Relaxed structures: Pm-3m KMgF3(100) on F-43m ZnS(100)

2 cells of KMgF3(100) on 2 of ZnS(100), with [01-1] along [001]; the film is strained by −3.9% and −3.9% in the plane and +2.7% along its normal. The learned potential PET-MAD placed the film on the substrate, for up to three pairs of terminations. DFT then relaxed up to 6 Å on each side of the interface, with the rest of the substrate held and the rest of the film rigid, and the same atoms of each slab alone.

The interface (30 F, 10 K, 10 Mg, 14 S and 14 Zn atoms), relaxed in r2SCAN+rVV10:
78
Lattice="3.7975 3.7975 0 -3.7975 3.7975 0 0 0 51.2" pbc="T T F"
Zn 1.893 1.901 6.891
S -0.215 1.901 7.091
S 0.205 5.699 7.087
Zn -0.002 0.001 8.477
Zn -0.002 3.801 8.477
S -1.901 3.815 9.829
S 1.896 3.783 9.828
Zn -1.898 1.899 11.168
Zn 1.899 1.901 11.189
S 0 1.899 12.511
S 0 5.696 12.511
Zn 0 0 13.854
Zn 0 3.797 13.854
S -1.899 3.798 15.197
S 1.899 3.797 15.197
Zn -1.899 1.899 16.539
Zn 1.899 1.899 16.539
S 0 1.899 17.882
S 0 5.696 17.882
Zn 0.001 0 19.228
Zn 0.002 3.797 19.209
S -1.883 3.796 20.556
S 1.885 3.796 20.557
Zn -1.897 1.898 21.907
Zn -1.897 5.693 21.906
S 0.001 1.684 23.265
S 0.001 5.908 23.266
Zn 0.009 3.796 23.701
F 0.043 3.795 25.774
F -1.903 1.942 26.049
F -1.903 5.647 26.049
Mg -0.006 1.849 26.055
Mg -0.006 5.741 26.055
F 3.745 3.795 26.213
F -0.009 1.986 28.065
K -1.931 3.795 28.057
K 1.906 3.795 28.059
F -0.009 5.604 28.066
Mg -0.012 1.903 30.095
F 1.887 1.906 30.097
F -0.022 3.795 30.139
F 3.794 3.795 30.059
Mg -0.012 5.687 30.095
F 1.887 5.684 30.096
F -0.012 1.896 32.128
K -1.911 3.795 32.128
K 1.887 3.795 32.128
F -0.012 5.693 32.128
Mg -0.012 1.896 34.157
F 1.887 1.896 34.157
F -0.012 3.795 34.157
F 3.786 3.795 34.157
Mg -0.012 5.693 34.157
F 1.887 5.693 34.157
F -0.012 1.896 36.185
K -1.911 3.795 36.185
K 1.887 3.795 36.185
F -0.012 5.693 36.185
Mg -0.012 1.896 38.214
F 1.887 1.896 38.214
F -0.012 3.795 38.214
F 3.786 3.795 38.214
Mg -0.012 5.693 38.214
F 1.887 5.693 38.214
F -0.014 1.895 40.247
K -1.915 3.79 40.246
K 1.882 3.789 40.246
F -0.014 5.693 40.247
Mg -0.013 1.897 42.287
F 1.885 1.896 42.281
F -0.014 3.795 42.278
F 3.783 3.795 42.278
Mg -0.013 5.694 42.287
F 1.885 5.693 42.281
F -0.013 1.896 44.317
K -1.911 3.794 44.284
K 1.887 3.794 44.284
F -0.013 5.694 44.317

The strained slab of Pm-3m KMgF3(100) alone (30 F, 10 K and 10 Mg atoms), relaxed in r2SCAN+rVV10:
50
Lattice="3.7975 3.7975 0 -3.7975 3.7975 0 0 0 32" pbc="T T F"
F 1.883 1.905 6.831
F -0.027 3.794 6.827
F 3.791 3.794 6.828
F 1.883 5.684 6.831
Mg -0.015 1.896 6.951
Mg -0.015 5.693 6.952
F -0.014 1.896 8.931
K -1.913 3.794 8.875
K 1.885 3.794 8.874
F -0.015 5.692 8.931
F 1.885 5.676 10.95
Mg -0.014 1.895 10.959
F 1.885 1.912 10.95
F -3.794 3.794 10.95
F -0.031 3.794 10.951
Mg -0.013 5.693 10.959
F -0.012 1.895 12.987
K -1.911 3.794 12.987
K 1.886 3.794 12.987
F -0.012 5.693 12.987
Mg -0.012 1.895 15.016
F 1.886 1.895 15.016
F -0.012 3.794 15.016
F 3.785 3.794 15.016
Mg -0.012 5.693 15.016
F 1.886 5.693 15.016
F -0.012 1.895 17.044
K -1.911 3.794 17.044
K 1.886 3.794 17.044
F -0.012 5.693 17.044
Mg -0.012 1.895 19.073
F 1.886 1.895 19.073
F -0.012 3.794 19.073
F 3.785 3.794 19.073
Mg -0.012 5.693 19.073
F 1.886 5.693 19.073
F -0.014 1.895 21.106
K -1.916 3.789 21.105
K 1.882 3.789 21.105
F -0.014 5.692 21.106
Mg -0.014 1.896 23.145
F 1.885 1.895 23.14
F -0.015 3.794 23.137
F 3.782 3.794 23.137
Mg -0.014 5.693 23.145
F 1.885 5.693 23.14
K -1.911 3.794 25.142
K 1.886 3.793 25.142
F -0.014 1.896 25.176
F -0.014 5.693 25.176

The interface (30 F, 10 K, 10 Mg, 14 S and 14 Zn atoms), relaxed in r2SCAN+rVV10:
78
Lattice="3.7975 3.7975 0 -3.7975 3.7975 0 0 0 51.2" pbc="T T F"
Zn 1.893 1.901 6.821
S -0.215 1.901 7.021
S 0.205 5.699 7.017
Zn -0.002 0.001 8.408
Zn -0.002 3.801 8.407
S -1.901 3.815 9.76
S 1.896 3.783 9.758
Zn -1.898 1.899 11.098
Zn 1.899 1.901 11.119
S 0 1.899 12.441
S 0 5.696 12.441
Zn 0 0 13.784
Zn 0 3.797 13.784
S -1.899 3.798 15.127
S 1.899 3.797 15.127
Zn -1.899 1.899 16.469
Zn 1.899 1.899 16.469
S 0 1.899 17.812
S 0 5.696 17.812
Zn 0.003 3.797 19.148
Zn -3.795 3.797 19.159
S -1.888 3.794 20.488
S 1.894 3.793 20.489
Zn -1.894 1.895 21.835
Zn -1.893 5.691 21.835
S 0.005 1.711 23.214
S 0.005 5.871 23.216
Zn 0.009 3.791 23.815
F 0.018 3.786 25.903
K -1.878 1.883 26.029
K -1.882 5.684 26.03
F -3.776 3.783 26.123
F 0.044 1.897 28.075
Mg -3.777 3.783 28.058
F -1.865 3.759 28.07
Mg 0.02 3.783 28.109
F 1.906 3.806 28.068
F -0.004 5.669 28.076
K -1.878 1.883 30.112
F -3.777 3.783 30.102
F 0.021 3.782 30.119
K -1.878 5.681 30.112
F 0.021 1.883 32.145
Mg -3.777 3.782 32.145
F -1.878 3.782 32.145
Mg 0.02 3.782 32.145
F 1.919 3.782 32.145
F 0.021 5.681 32.145
K -1.878 1.883 34.173
F -3.777 3.782 34.173
F 0.02 3.782 34.173
K -1.878 5.681 34.173
F 0.021 1.883 36.202
Mg -3.777 3.782 36.202
F -1.878 3.782 36.202
Mg 0.02 3.782 36.202
F 1.919 3.782 36.202
F 0.021 5.681 36.202
K -1.878 1.883 38.23
F -3.777 3.782 38.23
F 0.02 3.782 38.23
K -1.878 5.681 38.23
F 0.018 1.885 40.267
Mg -3.776 3.785 40.257
F -1.878 3.783 40.269
Mg 0.021 3.785 40.257
F 1.919 3.783 40.269
F 0.018 5.683 40.267
K -1.879 1.884 42.339
F -3.779 3.783 42.285
F 0.019 3.783 42.285
K -1.879 5.681 42.339
Mg -3.78 3.783 44.258
Mg 0.017 3.783 44.258
F 0.016 1.884 44.39
F -1.882 3.782 44.387
F 1.915 3.782 44.387
F 0.016 5.682 44.39

The strained slab of Pm-3m KMgF3(100) alone (30 F, 10 K and 10 Mg atoms), relaxed in r2SCAN+rVV10:
50
Lattice="3.7975 3.7975 0 -3.7975 3.7975 0 0 0 32" pbc="T T F"
F -3.773 3.777 6.831
F 0.025 3.777 6.831
K -1.873 1.878 6.867
K -1.873 5.675 6.867
F 0.025 1.878 8.867
Mg -3.773 3.777 8.851
F -1.874 3.777 8.867
Mg 0.025 3.777 8.851
F 1.924 3.777 8.867
F 0.024 5.676 8.867
K -1.873 1.878 10.899
F -3.772 3.777 10.894
F 0.025 3.777 10.894
K -1.873 5.675 10.899
F 0.026 1.878 12.93
Mg -3.772 3.777 12.93
F -1.873 3.777 12.93
Mg 0.026 3.777 12.93
F 1.925 3.777 12.93
F 0.026 5.676 12.93
K -1.873 1.878 14.958
F -3.772 3.777 14.958
F 0.026 3.777 14.958
K -1.873 5.676 14.958
F 0.026 1.878 16.987
Mg -3.772 3.777 16.987
F -1.873 3.777 16.987
Mg 0.026 3.777 16.987
F 1.925 3.777 16.987
F 0.026 5.676 16.987
K -1.873 1.878 19.015
F -3.772 3.777 19.015
F 0.026 3.777 19.015
K -1.873 5.676 19.015
Mg -3.771 3.779 21.043
Mg 0.027 3.779 21.043
F 0.023 1.88 21.052
F -1.873 3.778 21.055
F 1.924 3.778 21.055
F 0.023 5.678 21.052
K -1.873 1.878 23.124
F -3.773 3.778 23.071
F 0.024 3.778 23.071
K -1.873 5.676 23.124
Mg -3.775 3.778 25.044
Mg 0.023 3.778 25.044
F 0.021 1.879 25.175
F -1.877 3.777 25.173
F 1.921 3.776 25.173
F 0.021 5.677 25.175

The interface (30 F, 10 K, 10 Mg, 14 S and 14 Zn atoms), relaxed in r2SCAN+rVV10:
78
Lattice="3.7975 3.7975 0 -3.7975 3.7975 0 0 0 53.76" pbc="T T F"
S -0.004 1.899 6.735
Zn -0.004 0.452 8.344
Zn -0.002 3.349 8.343
S -1.901 3.801 9.606
S 1.893 3.801 9.608
Zn -1.876 5.699 10.96
Zn 1.87 5.699 10.962
S -0.003 1.899 12.288
S -0.003 5.697 12.317
Zn 0 0 13.643
Zn 0 3.797 13.643
S -1.899 3.798 14.986
S 1.899 3.797 14.986
Zn -1.899 1.899 16.328
Zn 1.899 1.899 16.328
S 0 1.899 17.671
S 0 5.696 17.671
Zn 0 0 19.014
Zn 0 3.797 19.014
S 1.899 3.793 20.344
S -1.898 3.792 20.365
Zn 1.9 1.917 21.696
Zn 1.9 5.667 21.699
S 0.003 1.892 23.051
S -0.001 5.689 23.051
Zn -3.342 3.792 24.323
Zn -0.451 3.792 24.324
S -1.897 3.766 25.937
K -1.825 1.846 28.718
F 0.093 3.741 28.66
K -1.824 5.64 28.719
F 0.053 7.54 28.663
F 0.065 1.842 30.701
Mg -3.725 3.741 30.686
Mg 0.076 3.741 30.685
F 1.973 3.73 30.713
F -1.824 3.751 30.69
F 0.085 5.64 30.701
K -1.824 1.841 32.738
F -3.719 3.74 32.727
F 0.071 3.74 32.727
K -1.824 5.639 32.738
F 0.075 1.841 34.763
Mg -3.723 3.74 34.763
F -1.824 3.74 34.763
Mg 0.075 3.74 34.763
F 1.974 3.74 34.763
F 0.075 5.639 34.763
K -1.824 1.841 36.792
F -3.723 3.74 36.792
F 0.075 3.74 36.792
K -1.824 5.639 36.792
F 0.075 1.841 38.82
Mg -3.723 3.74 38.82
F -1.824 3.74 38.82
Mg 0.075 3.74 38.82
F 1.974 3.74 38.82
F 0.075 5.639 38.82
K -1.824 1.841 40.849
F -3.723 3.74 40.849
F 0.075 3.74 40.849
K -1.824 5.639 40.849
F 0.072 1.843 42.886
Mg -3.722 3.742 42.876
F -1.824 3.741 42.888
Mg 0.076 3.742 42.876
F 1.973 3.741 42.888
F 0.072 5.64 42.886
F -3.724 3.74 44.904
F 0.073 3.74 44.904
K -1.824 1.841 44.958
K -1.824 5.639 44.958
Mg -3.726 3.741 46.877
Mg 0.072 3.741 46.877
F 0.07 1.842 47.008
F -1.828 3.739 47.006
F 1.97 3.739 47.006
F 0.07 5.639 47.008
